Relaxed crystal structures

NdB (Cmcm), relaxed in r2SCAN:
{"group": "Cmcm", "cell": {"a": 3.711, "b": 14.109, "c": 3.184}, "sites": [["Nd", "4c", 0, 0.1228, 0.25], ["B", "4c", 0, 0.4818, 0.25]]}

ScB6 (Pm-3m), relaxed in r2SCAN:
{"group": "Pm-3m", "cell": {"a": 4.059}, "sites": [["Sc", "1a", 0, 0, 0], ["B", "6f", 0.1987, 0.5, 0.5]]}
